Relaxed structures from a DFT study of a Si vacancy near the interface of SiO2 on Si(001) under 1.5% biaxial tension

They can include metastable forms and reference structures, such as a clean host or a free molecule. Learned potentials proposed many of the starting structures, and made any amorphous part.

A periodic cell (H12O138Si265, charge +2), relaxed in HSE06:
415
Lattice="11.0519 11.0519 0 -11.0519 11.0519 0 0.5807 0.1501 29.684" pbc="T T T"
O -8.192 8.317 0.194
O 2.863 8.32 0.193
O -2.603 2.749 0.297
O -2.602 13.803 0.295
Si 1.705 7.217 0.627
Si -7.067 9.449 0.649
Si 3.987 9.451 0.646
Si 1.7 18.267 0.623
Si -9.732 12.328 0.716
Si 1.319 12.336 0.724
Si -6.576 15.245 0.654
Si 4.469 15.242 0.655
Si -1.744 20.307 0.736
Si -3.455 7.513 0.8
Si -1.739 9.269 0.755
Si -3.69 12.659 0.785
Si 7.36 12.655 0.779
Si -3.455 18.556 0.786
Si -1.482 3.821 0.871
Si -1.481 14.875 0.869
Si 2.891 5.518 1.865
Si -5.379 8.34 1.942
Si 5.678 8.335 1.931
Si 2.882 16.57 1.866
Si -2.599 5.603 1.981
Si 0.105 8.335 1.974
Si -8.186 11.07 1.985
Si 2.865 11.07 1.984
Si -2.602 16.656 1.979
Si 0.099 19.388 1.965
Si -2.618 11.033 2.095
Si 8.435 11.016 2.074
Si -5.288 13.873 2.057
Si 5.761 13.868 2.052
Si 0.068 2.647 2.163
Si 0.062 13.705 2.17
Si 1.524 4.149 3.291
Si -6.757 6.88 3.26
Si 4.311 6.883 3.258
Si -9.576 9.705 3.34
Si 1.479 9.715 3.349
Si -6.755 12.459 3.303
Si 4.289 12.463 3.301
Si 1.515 15.206 3.3
Si -3.977 4.231 3.384
Si -1.18 6.893 3.358
Si -4.092 9.723 3.379
Si 6.959 9.719 3.37
Si -3.969 15.291 3.39
Si -1.182 17.946 3.353
Si 9.789 12.337 3.488
Si -1.268 12.369 3.515
Si -8.156 8.287 4.623
Si -2.641 8.295 4.646
Si 2.905 8.274 4.616
Si -2.64 19.351 4.642
Si -2.618 2.784 4.711
Si 0.179 5.512 4.691
Si -5.406 5.561 4.696
Si -5.421 11.102 4.718
Si 5.626 11.097 4.712
Si -8.143 13.835 4.65
Si 2.9 13.837 4.656
Si -5.401 16.612 4.705
Si 0.169 16.578 4.709
Si -10.9 11.018 4.781
Si 0.138 11.02 4.786
Si -2.63 13.873 4.754
Si -1.215 4.141 6.037
Si -4.009 6.932 6.023
Si 1.546 6.911 6.013
Si -6.791 9.67 6.001
Si 4.238 9.699 6.006
Si -9.515 12.451 6.031
Si 1.515 12.464 6.031
Si 7.002 12.483 6.037
Si -6.773 15.211 6.022
Si 4.268 15.219 6.017
Si -3.995 17.992 6.03
Si 1.538 17.963 6.03
Si -1.265 20.685 6.046
Si -1.277 9.642 6.054
Si -4.022 12.471 6.052
Si -1.219 15.249 6.096
Si -2.621 5.527 7.346
Si 0.156 2.763 7.383
Si 2.903 5.532 7.375
Si -5.398 8.312 7.362
Si 0.129 8.263 7.356
Si 5.637 8.279 7.366
Si -8.14 11.062 7.351
Si -2.641 11.062 7.38
Si 2.865 11.059 7.369
Si 8.461 11.093 7.358
Si -5.394 13.846 7.375
Si 0.135 13.823 7.405
Si 5.648 13.856 7.379
Si 2.908 16.598 7.389
Si 0.134 19.351 7.396
Si -2.628 16.671 7.454
Si 6.825 9.924 8.541
Si 1.529 4.141 8.721
Si -1.239 6.885 8.698
Si 4.257 6.927 8.741
Si -4.031 9.691 8.719
Si 1.48 9.668 8.697
Si -6.768 12.446 8.686
Si -1.255 12.43 8.736
Si 4.229 12.483 8.663
Si 9.815 12.452 8.744
Si -3.987 15.202 8.719
Si 1.522 15.206 8.714
Si 7.054 15.216 8.71
Si 4.297 17.977 8.73
Si 1.539 20.73 8.689
Si -1.201 18.033 8.833
Si 0.132 5.502 10.046
Si -2.638 8.269 10.01
Si -5.42 11.088 10.048
Si -8.146 13.79 10.042
Si -5.399 16.556 10.031
Si 0.123 22.045 10.029
Si 2.851 8.306 10.063
Si 0.125 11.034 10.068
Si 5.574 11.147 10.085
Si -2.639 13.813 10.088
Si 2.9 13.832 10.078
Si 8.411 13.831 10.073
Si 0.15 16.569 10.094
Si 5.688 16.587 10.062
Si 2.894 19.355 10.065
Si -1.291 20.524 11.204
Si -1.238 4.146 11.415
Si -3.983 6.911 11.403
Si 1.505 6.871 11.393
Si -1.282 9.628 11.363
Si -6.795 9.721 11.394
Si 4.209 9.726 11.387
Si -9.519 12.389 11.38
Si 1.538 12.411 11.386
Si -4.068 12.458 11.419
Si 6.995 12.473 11.417
Si -6.764 15.165 11.419
Si -1.223 15.173 11.417
Si 4.326 15.191 11.402
Si 1.566 17.907 11.408
Si -4.142 17.786 11.574
Si 8.335 10.893 12.54
Si 0.164 2.718 12.679
Si 2.936 5.513 12.726
Si 0.07 8.21 12.7
Si -5.394 8.331 12.667
Si 5.648 8.377 12.662
Si -2.71 10.994 12.66
Si 0.18 13.78 12.717
Si 0.068 19.217 12.659
Si -2.611 5.528 12.778
Si -8.166 11.064 12.802
Si 2.879 11.085 12.825
Si -5.408 13.847 12.844
Si 5.648 13.856 12.847
Si -2.565 16.551 12.81
Si 2.979 16.558 12.757
Si 9.753 12.295 13.804
Si -1.3 12.365 13.893
Si 1.568 4.09 14.042
Si 4.338 6.945 14.026
Si 1.452 9.568 13.989
Si 4.35 18.028 14.044
Si 1.441 20.611 13.957
Si -4.067 9.658 14.077
Si 7.006 9.656 14.069
Si 1.591 15.152 14.056
Si -1.251 6.884 14.17
Si -6.798 12.468 14.224
Si 4.265 12.479 14.228
Si -4.005 15.247 14.205
Si 7.073 15.256 14.178
Si -1.232 17.936 14.186
Si -0.015 10.907 15.222
Si 11.027 10.886 15.191
Si 2.864 8.265 15.344
Si -2.525 13.744 15.34
Si 8.519 13.695 15.257
Si 2.85 19.315 15.342
Si 0.207 5.436 15.393
Si 0.23 16.49 15.411
Si -5.212 5.827 15.488
Si 5.827 5.832 15.485
Si -2.69 8.307 15.457
Si 8.363 8.296 15.456
Si -5.387 11.048 15.49
Si 5.678 11.051 15.479
Si 3.065 3.01 15.57
Si 3.08 14.072 15.594
O 1.021 0.88 15.893
O 1.042 11.943 15.922
Si -0.8 3.642 16.524
Si -0.781 14.729 16.588
Si 4.244 4.688 16.679
Si 1.796 6.617 16.698
Si -6.972 9.74 16.68
Si 4.105 9.732 16.675
Si -1.545 9.895 16.701
Si 9.51 9.891 16.692
Si -3.675 12.208 16.716
Si 7.395 12.208 16.692
Si 4.262 15.753 16.694
Si 1.806 17.686 16.711
Si 0.812 2.016 17.03
O 2.327 2.615 17.025
O 2.341 13.679 17.05
Si -4.042 7.225 17.06
Si 7.004 7.223 17.06
Si 0.827 13.081 17.055
O 3.026 5.662 17.225
O -2.591 11.069 17.209
O 8.466 11.063 17.204
O 3.04 16.732 17.229
H -7.88 10.671 17.405
H 3.188 10.676 17.372
H -1.3 4.019 17.86
O 6.877 13.134 17.928
O -5.967 15.1 17.915
H -1.206 15.13 17.942
O 5.088 15.112 17.94
O 1.023 7.291 17.961
O -0.939 9.099 17.996
O -4.194 13.112 17.969
O 1.023 18.331 17.983
O -0.932 20.146 17.982
Si -5.577 8.651 18.174
Si 5.483 8.655 18.186
O 0.318 1.249 18.358
O 0.326 12.305 18.375
Si -4.653 14.511 18.647
Si 6.413 14.513 18.644
O -3.415 4.538 18.665
O -1.386 6.545 18.727
Si -0.318 7.781 18.723
O -3.422 15.583 18.65
O -1.398 17.603 18.726
Si -0.321 18.831 18.726
Si -2.957 6.095 18.923
Si -2.963 17.138 18.918
O 6.084 9.95 19.01
O -4.979 9.952 18.994
O -6.159 7.631 19.322
O 4.899 7.629 19.327
Si 0.075 1.23 19.956
Si 0.084 12.281 19.971
O -5.116 14.195 20.142
O 5.964 14.158 20.135
O 0.122 8.258 20.2
O 0.107 19.314 20.203
O -1.508 12.226 20.321
O 9.536 12.225 20.31
O 0.759 2.575 20.502
O -3.211 6.357 20.513
Si -5.252 10.525 20.496
Si 5.799 10.522 20.51
O -10.333 10.898 20.523
O 0.727 10.895 20.532
O 0.771 13.624 20.517
O -3.223 17.395 20.507
O -6.209 11.822 20.556
O 4.832 11.812 20.567
O -7.693 13.954 20.79
O 3.375 13.966 20.777
Si -6.356 7.779 20.933
Si 4.696 7.774 20.938
Si -6.211 13.38 21.004
Si 4.849 13.375 21
O 1.754 4.976 21.131
O -3.824 10.98 21.072
O 7.222 10.987 21.09
O 1.759 16.028 21.136
Si 0.059 9.557 21.169
Si 0.053 20.616 21.169
Si 1.9 3.351 21.341
O 3.173 7.33 21.253
O -5.993 9.323 21.308
O 5.061 9.316 21.318
Si 1.918 14.405 21.344
O 3.173 18.388 21.253
Si -2.287 11.283 21.401
Si 8.763 11.291 21.403
O -1.506 9.868 21.455
O 9.542 9.875 21.46
O -5.383 6.813 21.776
O 5.668 6.806 21.782
Si -3.91 6.183 21.974
Si -3.911 17.228 21.974
Si 2.439 6.124 22.052
Si 2.442 17.181 22.053
O -3.989 4.627 22.438
O -3.986 15.674 22.444
O 0.813 9.231 22.55
O -5.704 13.586 22.525
O 5.349 13.589 22.522
O 0.813 20.29 22.547
O -2.211 12.025 22.82
O 8.85 12.037 22.819
O 1.644 2.894 22.863
O 3.58 5.324 22.872
O 1.678 13.94 22.866
O 3.584 16.385 22.874
O 1.397 6.749 23.11
O -3.158 7.021 23.139
O 1.396 17.806 23.107
O -3.149 18.07 23.128
Si -4.746 14.575 23.378
Si 6.308 14.579 23.374
H 2.068 3.357 23.589
H 2.1 14.406 23.592
Si 0.713 8.094 23.692
Si 0.715 19.152 23.689
O -0.819 7.771 24.013
O -0.817 18.831 24.014
O -3.734 13.633 24.217
O 7.32 13.637 24.214
Si -2.83 12.288 24.276
Si 8.224 12.292 24.274
Si 4.019 5.182 24.406
O -5.657 15.401 24.43
O 5.397 15.403 24.43
Si 4.023 16.237 24.408
Si -2.28 7.314 24.468
Si -2.277 18.367 24.462
O -3.698 10.97 24.711
O 7.355 10.972 24.703
O 1.425 8.61 25.034
O 1.432 19.667 25.029
O 2.8 4.331 25.068
O 4.21 6.643 25.054
O 2.803 15.384 25.067
O 4.214 17.695 25.06
O -2.161 5.925 25.311
O -1.57 12.566 25.255
O 9.479 12.567 25.26
O -2.157 16.977 25.304
O -2.9 8.52 25.381
O 8.148 8.519 25.372
O -5.424 8.902 25.478
O 5.626 8.902 25.469
H -8.152 10.631 25.485
H 2.888 10.632 25.484
Si -4.001 9.684 25.667
Si 7.048 9.685 25.657
O 0.821 2.75 25.896
O 0.822 13.801 25.892
Si -6.347 7.737 26.149
Si 4.702 7.737 26.142
Si -8.81 9.488 26.125
Si 2.236 9.486 26.127
Si 2.099 3.635 26.347
Si 2.099 14.687 26.344
Si -0.676 2.28 26.36
Si -0.675 13.331 26.356
O -1.467 3.665 26.728
O -7.661 8.488 26.746
O 3.391 8.489 26.743
O -1.466 14.716 26.723
Si -1.894 16.291 26.745
Si -1.894 5.24 26.752
O -7.825 13.758 27.036
O 3.227 13.758 27.035
O 5.552 6.873 27.242
O -4.022 10.334 27.165
O 7.026 10.333 27.156
O -5.592 15.226 27.153
O 5.461 15.228 27.154
O 1.209 21.124 27.245
O 1.667 4.82 27.344
O -5.498 6.875 27.25
O 1.205 10.068 27.251
O 1.666 15.873 27.34
O -0.438 1.169 27.535
O -0.681 6.078 27.463
O -0.438 12.22 27.533
O -5.602 12.517 27.499
O 5.449 12.517 27.492
O -0.682 17.129 27.459
O -3.28 5.384 27.578
O -3.281 16.435 27.567
Si -6.375 13.92 27.728
Si 4.677 13.921 27.725
Si -4.871 16.535 27.808
Si 6.181 16.536 27.814
Si 0.23 10.908 28.237
Si 11.282 10.904 28.233
Si -4.798 11.294 28.213
Si 6.253 11.294 28.205
Si 0.621 5.584 28.298
Si 0.62 16.636 28.294
O -0.885 9.897 28.871
O 10.165 9.888 28.855
O 1.445 6.781 29.018
O -5.842 10.356 29.032
O 5.212 10.359 29.03
O 1.443 17.835 29.011
H -3.164 18.447 29.042
H -3.157 7.409 29.053
O -3.722 12.004 29.189
O 7.332 12.005 29.178
O 4.485 14.247 29.305
O -6.566 14.25 29.308
H 2.477 2.349 29.422
O 0.063 4.515 29.365
H 2.476 13.416 29.437
O 0.063 15.568 29.363
O -5.143 16.462 29.415
O 5.903 16.461 29.42
O -10.019 11.378 29.554
O 1.038 11.389 29.552

A periodic cell (H12O138Si265, charge +1, net moment 1 μB), relaxed in HSE06:
415
Lattice="11.0519 11.0519 0 -11.0519 11.0519 0 0.5807 0.1501 29.684" pbc="T T T"
O -8.191 8.324 0.197
O 2.866 8.325 0.196
O -2.602 2.752 0.3
O -2.6 13.812 0.298
Si 1.709 7.221 0.636
Si 1.702 18.272 0.63
Si -7.065 9.455 0.655
Si 3.989 9.456 0.654
Si -9.728 12.336 0.723
Si 1.32 12.344 0.732
Si 4.468 15.246 0.663
Si -6.569 15.252 0.663
Si -1.74 20.312 0.745
Si -3.452 7.522 0.808
Si -1.735 9.281 0.767
Si -3.687 12.668 0.794
Si 7.362 12.657 0.786
Si -3.451 18.563 0.796
Si -1.481 3.825 0.877
Si -1.482 14.884 0.878
Si 2.899 5.525 1.875
Si -5.376 8.348 1.948
Si 5.681 8.342 1.941
Si 2.882 16.576 1.874
Si -2.598 5.608 1.987
Si 0.107 8.34 1.98
Si -8.183 11.077 1.991
Si 2.866 11.075 1.99
Si -2.598 16.665 1.992
Si 0.102 19.393 1.975
Si -2.611 11.049 2.108
Si 8.437 11.021 2.084
Si -5.281 13.884 2.069
Si 5.762 13.871 2.057
Si 0.068 2.651 2.169
Si 0.063 13.714 2.179
Si 1.529 4.153 3.296
Si -6.753 6.888 3.265
Si 4.318 6.89 3.272
Si -9.571 9.711 3.348
Si -6.75 12.466 3.309
Si 4.289 12.468 3.309
Si 1.512 15.216 3.312
Si -3.975 4.232 3.391
Si -1.178 6.897 3.363
Si -4.087 9.732 3.383
Si 1.476 9.723 3.355
Si 6.963 9.723 3.382
Si -3.965 15.303 3.406
Si -1.178 17.954 3.368
Si 9.792 12.341 3.497
Si -1.27 12.395 3.537
Si -8.149 8.294 4.629
Si 2.898 8.279 4.619
Si -2.619 2.782 4.721
Si 0.179 5.513 4.695
Si -5.404 5.564 4.7
Si -2.638 8.302 4.651
Si -5.408 11.116 4.723
Si 5.623 11.098 4.72
Si -8.136 13.843 4.656
Si 2.9 13.843 4.662
Si -5.389 16.625 4.727
Si 0.173 16.59 4.728
Si -2.635 19.359 4.66
Si -10.896 11.022 4.79
Si 0.137 11.031 4.792
Si -2.62 13.911 4.79
Si -1.212 4.139 6.041
Si -4.004 6.935 6.026
Si 1.543 6.912 6.018
Si -6.776 9.679 5.999
Si 4.223 9.705 6.01
Si -9.505 12.456 6.034
Si 1.505 12.48 6.039
Si -6.767 15.22 6.032
Si 4.27 15.223 6.023
Si 1.546 17.978 6.04
Si -1.277 9.65 6.06
Si -4.017 12.49 6.062
Si 7.001 12.476 6.051
Si -3.984 18.006 6.062
Si -1.25 20.683 6.062
Si -1.229 15.311 6.153
Si -2.619 5.525 7.348
Si -8.109 11.081 7.348
Si 0.156 2.758 7.388
Si 2.899 5.533 7.382
Si -5.39 8.317 7.365
Si 0.126 8.266 7.359
Si 5.611 8.279 7.366
Si -2.638 11.075 7.386
Si 2.851 11.067 7.371
Si 8.462 11.078 7.374
Si 0.132 13.845 7.415
Si -5.372 13.875 7.388
Si 5.644 13.855 7.385
Si 2.913 16.602 7.393
Si 0.161 19.355 7.414
Si -2.596 16.771 7.553
Si 6.774 9.938 8.523
Si 1.529 4.135 8.724
Si -1.239 6.884 8.701
Si -9.475 9.694 8.672
Si -4.026 9.698 8.721
Si 1.475 9.67 8.704
Si -1.257 12.447 8.744
Si -6.749 12.467 8.69
Si 4.21 12.492 8.666
Si -3.983 15.249 8.739
Si 1.509 15.234 8.726
Si 7.06 15.209 8.711
Si 4.307 17.978 8.731
Si 4.253 6.914 8.755
Si 9.827 12.435 8.75
Si -1.201 18.236 8.999
Si 0.13 5.497 10.047
Si -2.636 8.271 10.011
Si -8.149 13.784 10.05
Si 0.143 22.017 10.025
Si 5.643 5.508 10.072
Si 2.847 8.306 10.065
Si 0.12 11.041 10.069
Si -5.411 11.097 10.05
Si 5.545 11.149 10.084
Si -2.637 13.838 10.092
Si 2.885 13.845 10.078
Si 8.415 13.815 10.07
Si 0.145 16.608 10.098
Si 5.694 16.583 10.061
Si 2.907 19.356 10.065
Si -1.26 20.358 11.031
Si -1.236 4.131 11.411
Si 4.277 4.114 11.412
Si 6.978 6.84 11.448
Si -3.978 6.907 11.401
Si 1.501 6.866 11.394
Si -1.283 9.632 11.366
Si -6.785 9.723 11.393
Si 4.207 9.713 11.401
Si -9.518 12.371 11.367
Si 1.532 12.416 11.39
Si 7.01 12.432 11.403
Si -4.066 12.472 11.421
Si -1.228 15.207 11.423
Si 4.339 15.175 11.398
Si 1.596 17.894 11.416
Si 8.363 10.788 12.441
Si 0.084 19.204 12.64
Si 0.163 2.693 12.67
Si 2.924 5.504 12.732
Si 0.066 8.207 12.699
Si -5.387 8.329 12.666
Si 5.624 8.322 12.657
Si -2.711 11.002 12.659
Si 0.171 13.792 12.709
Si -2.609 5.517 12.772
Si -8.16 11.062 12.8
Si 2.871 11.078 12.821
Si 5.66 13.827 12.832
Si -5.414 13.855 12.844
Si 3.002 16.543 12.76
Si -2.613 16.574 12.78
Si 9.747 12.228 13.738
Si -1.304 12.376 13.894
Si 1.446 20.599 13.941
Si 1.556 4.077 14.036
Si 4.307 6.958 14.03
Si 1.443 9.564 13.993
Si 7.004 9.624 14.017
Si 4.362 18.021 14.043
Si -4.065 9.66 14.076
Si 1.595 15.146 14.051
Si -1.254 6.875 14.167
Si -6.796 12.468 14.22
Si 4.266 12.466 14.219
Si 7.076 15.234 14.16
Si -3.996 15.257 14.191
Si -1.238 17.922 14.153
Si -0.024 10.908 15.217
Si 11.025 10.865 15.169
Si 8.523 13.646 15.198
Si -2.538 13.747 15.342
Si 2.852 19.307 15.332
Si 0.201 5.425 15.392
Si 2.841 8.257 15.358
Si 8.361 8.285 15.429
Si 5.691 11.028 15.445
Si 0.225 16.488 15.394
Si -5.205 5.809 15.482
Si 5.812 5.829 15.472
Si -2.69 8.301 15.453
Si -5.387 11.049 15.489
Si 3.058 3.006 15.565
Si 3.082 14.061 15.586
O 1.002 0.868 15.882
O 1.04 11.931 15.927
Si -0.82 3.616 16.483
Si -0.782 14.727 16.576
Si 4.24 4.683 16.673
Si 1.788 6.609 16.706
Si -6.974 9.733 16.672
Si 4.111 9.726 16.66
Si -1.547 9.889 16.697
Si 9.502 9.877 16.668
Si -3.671 12.203 16.717
Si 7.396 12.193 16.66
Si 4.26 15.744 16.686
Si 1.803 17.678 16.696
Si 0.798 2.008 17.013
O 2.313 2.603 17.017
Si 7.001 7.217 17.042
Si 0.826 13.08 17.048
O 2.343 13.673 17.046
Si -4.045 7.218 17.054
O 3.02 5.653 17.228
O -2.595 11.057 17.216
O 8.467 11.054 17.19
O 3.039 16.724 17.219
H -7.883 10.66 17.401
H 3.221 10.692 17.363
H -1.366 3.974 17.807
O 6.883 13.138 17.888
O -5.973 15.086 17.909
H -1.195 15.131 17.935
O 5.081 15.107 17.942
O 1.018 7.264 17.983
O -0.936 9.089 17.992
O -4.194 13.1 17.978
O 1.023 18.322 17.974
O -0.936 20.137 17.964
Si -5.58 8.645 18.167
Si 5.487 8.651 18.173
O 0.308 1.253 18.352
O 0.328 12.313 18.376
Si -4.656 14.505 18.64
Si 6.413 14.501 18.626
O -3.426 15.577 18.646
O -3.421 4.533 18.672
O -1.394 6.536 18.733
Si -0.324 7.77 18.725
O -1.4 17.597 18.721
Si -0.324 18.825 18.708
Si -2.966 6.092 18.918
Si -2.969 17.136 18.903
O -4.98 9.945 18.993
O 6.086 9.943 19.008
O -6.159 7.628 19.323
O 4.9 7.627 19.32
Si 0.069 1.23 19.946
Si 0.083 12.281 19.969
O 5.974 14.125 20.117
O -5.119 14.2 20.14
O 0.109 8.253 20.205
O 0.104 19.312 20.188
O -1.509 12.228 20.322
O 9.531 12.228 20.31
O 0.756 2.571 20.502
O -3.221 6.36 20.511
Si -5.254 10.525 20.488
Si 5.797 10.514 20.505
O -10.34 10.897 20.513
O 0.721 10.892 20.529
O 0.771 13.619 20.529
O -3.223 17.39 20.498
O -6.21 11.823 20.551
O 4.821 11.797 20.57
O -7.696 13.952 20.796
O 3.379 13.966 20.763
Si -6.358 7.782 20.93
Si 4.698 7.767 20.929
Si -6.211 13.381 21
Si 4.85 13.364 20.987
O 1.749 4.973 21.134
O -3.828 10.981 21.07
O 7.215 10.99 21.091
O 1.762 16.024 21.139
O 3.174 7.326 21.248
Si 0.051 9.556 21.167
Si 0.046 20.612 21.153
Si 1.896 3.348 21.341
O -5.998 9.327 21.307
O 5.064 9.306 21.318
Si 1.925 14.401 21.343
O 3.171 18.389 21.253
O 9.535 9.871 21.447
Si -2.291 11.286 21.399
Si 8.759 11.288 21.397
O -1.511 9.871 21.46
O -5.386 6.822 21.783
O 5.667 6.798 21.776
Si 2.438 6.123 22.05
Si -3.915 6.187 21.971
Si -3.91 17.224 21.964
Si 2.441 17.181 22.052
O -3.997 4.63 22.434
O -3.983 15.672 22.443
O 0.808 9.234 22.549
O -5.703 13.584 22.523
O 5.347 13.589 22.51
O 0.805 20.288 22.533
O -2.218 12.027 22.819
O 8.853 12.026 22.819
O 1.638 2.893 22.864
O 3.576 5.325 22.874
O 1.702 13.936 22.867
O 3.583 16.389 22.878
O 1.396 6.752 23.108
O -3.158 7.018 23.14
O 1.392 17.807 23.105
O -3.149 18.068 23.122
Si -4.746 14.575 23.375
Si 6.303 14.577 23.365
H 2.067 3.354 23.588
H 2.111 14.417 23.591
Si 0.711 8.096 23.69
Si 0.711 19.156 23.68
O -0.82 7.772 24.015
O -0.82 18.836 24.012
O -3.736 13.635 24.219
O 7.319 13.635 24.202
Si -2.83 12.291 24.277
Si 8.225 12.292 24.271
Si 4.019 5.183 24.406
O -5.658 15.401 24.428
O 5.393 15.394 24.427
Si 4.025 16.239 24.409
Si -2.281 7.315 24.469
Si -2.28 18.368 24.457
O -3.696 10.974 24.716
O 7.356 10.974 24.707
O 1.424 8.614 25.032
O 1.432 19.676 25.017
O 2.8 4.333 25.072
O 4.212 6.643 25.056
O 2.802 15.394 25.073
O 4.227 17.696 25.06
O -2.161 5.928 25.315
O -1.566 12.572 25.252
O 9.479 12.576 25.257
O -2.156 16.98 25.301
O -2.901 8.522 25.382
O 8.143 8.518 25.368
O -5.423 8.909 25.487
O 5.622 8.907 25.473
H -8.15 10.634 25.487
H 2.887 10.632 25.49
Si -4 9.689 25.674
Si 7.046 9.687 25.66
O 0.823 2.754 25.901
O 0.824 13.807 25.896
Si 4.701 7.738 26.145
Si -8.813 9.489 26.121
Si 2.233 9.486 26.13
Si -6.346 7.739 26.153
Si 2.101 14.692 26.35
Si -0.676 2.284 26.361
Si 2.101 3.638 26.353
Si -0.674 13.335 26.357
O -1.466 3.669 26.73
O -7.667 8.486 26.741
O 3.387 8.488 26.744
O -1.466 14.72 26.721
Si -1.891 16.296 26.744
Si -1.892 5.244 26.757
O -7.821 13.764 27.042
O 3.232 13.762 27.034
O 5.553 6.877 27.244
O -4.017 10.341 27.17
O 7.027 10.336 27.159
O -5.588 15.231 27.155
O 5.466 15.232 27.157
O 1.204 21.124 27.238
O 1.669 4.826 27.348
O -5.498 6.879 27.255
O 1.201 10.068 27.251
O 1.669 15.873 27.35
O -0.441 1.169 27.532
O -0.677 6.082 27.465
O -0.439 12.222 27.53
O -5.599 12.522 27.503
O 5.452 12.521 27.497
O -0.676 17.133 27.454
O -3.278 5.39 27.582
O -3.277 16.443 27.565
Si -6.371 13.926 27.735
Si 4.68 13.926 27.73
Si -4.867 16.54 27.812
Si 6.183 16.54 27.821
Si 0.231 10.913 28.242
Si 11.284 10.909 28.234
Si -4.795 11.299 28.221
Si 6.256 11.297 28.212
Si 0.624 5.587 28.305
Si 0.622 16.642 28.3
O -0.884 9.907 28.88
O 10.171 9.895 28.863
O 1.448 6.783 29.026
O -5.84 10.36 29.035
O 5.214 10.362 29.035
O 1.445 17.842 29.014
H -3.15 7.42 29.06
H -3.159 18.453 29.051
O -3.721 12.011 29.198
O 7.337 12.008 29.181
O -6.559 14.257 29.313
O 4.486 14.254 29.307
H 2.481 2.365 29.436
O 0.061 4.515 29.365
H 2.478 13.427 29.448
O 0.058 15.578 29.366
O -5.138 16.468 29.417
O 5.904 16.465 29.425
O -10.004 11.39 29.543
O 1.046 11.401 29.548
